Relaxed point defects in SrLa3MgAlO8 (Amm2)

Each is one defect in a periodic cell, named by the atoms that it adds and removes. Nearby atoms may have rearranged, and its site needn't be the most stable one. Unless it was free, the lattice is the bulk crystal's, which may come from another functional.

O in place of one La atom (Al6La17Mg6O49Sr6, charge -5), relaxed in r2SCAN:
84
Lattice="-10.7913 0 0 -5.3956 8.122 -6.3004 -5.3956 -8.122 -6.3004" pbc="T T T"
O -9.484 -1.407 -10.983
Mg -18.853 0.025 -10.958
O -17.507 -1.409 -10.941
Mg -13.477 0.017 -10.855
O -12.113 -1.407 -10.778
O -14.853 1.449 -10.781
O -12.063 1.401 -10.85
O -9.445 1.42 -10.842
O -14.889 -1.371 -10.749
O -17.449 1.433 -10.729
La -13.49 -2.711 -9.093
La -8.108 -2.621 -9.082
La -16.277 -0.022 -9.052
La -10.707 -0.019 -9.087
La -13.371 2.729 -9.088
La -8.11 2.694 -9.057
O -16.271 -2.576 -8.786
O -10.692 -2.567 -8.791
O -8.081 -0.099 -8.841
O -10.741 2.642 -8.795
O -16.23 2.72 -8.758
O -13.419 0.021 -8.664
O -12.963 5.004 -8.648
O -8.134 -3.035 -6.77
O -13.467 -2.683 -6.753
O -16.101 -5.399 -6.65
O -10.721 -5.375 -6.719
O -15.982 0.009 -6.663
O -10.943 -0.025 -6.668
O -13.551 2.772 -6.746
O -8.129 3.033 -6.749
O -10.713 5.417 -6.613
O -5.695 5.211 -6.518
La -13.483 5.406 -6.394
Sr -10.756 -8.065 -6.321
La -13.413 -5.422 -6.315
La -8.125 -5.411 -6.305
Sr -16.208 -2.673 -6.335
Sr -10.731 -2.684 -6.315
La -13.484 0.011 -6.313
Sr -10.744 2.72 -6.33
Sr -5.454 2.684 -6.327
La -8.104 5.435 -6.294
Mg -8.066 -2.658 -4.701
Al -10.769 0.029 -4.738
Al -5.42 0.006 -4.658
O -12.13 1.326 -4.689
Mg -8.102 2.669 -4.662
Al -5.359 -5.421 -4.648
O -6.671 -4.146 -4.643
Mg -13.462 -2.695 -4.611
O -4.06 -1.287 -4.566
Mg -13.491 2.735 -4.639
Al -10.798 5.437 -4.572
Al -5.419 5.407 -4.59
O -12.094 -4.12 -4.533
O -4.053 -4.112 -4.488
O -12.096 -1.273 -4.525
O -6.645 -1.337 -4.45
O -4.073 1.311 -4.535
O -6.64 1.363 -4.471
O -12.092 4.122 -4.478
O -4.09 4.127 -4.492
O -9.479 4.15 -4.466
Al -10.766 -5.379 -4.376
O -9.46 -4.083 -4.417
O -9.532 -1.314 -4.383
O -9.547 1.357 -4.449
O -6.72 4.104 -4.336
La -8.105 0.025 -2.853
La -5.351 -2.683 -2.824
La -2.695 0.046 -2.806
La -10.823 2.658 -2.813
La -5.373 2.657 -2.84
La -10.814 -2.597 -2.73
O -5.335 0.01 -2.48
O -11.127 0.323 -2.466
O -2.665 -2.641 -2.375
O -2.693 2.628 -2.378
O -8.134 2.771 -2.345
O -9.335 -1.443 -1.51
O -2.73 -0.012 -0.406
O -7.817 0.423 -0.427
Sr -10.763 -0.01 -0.088
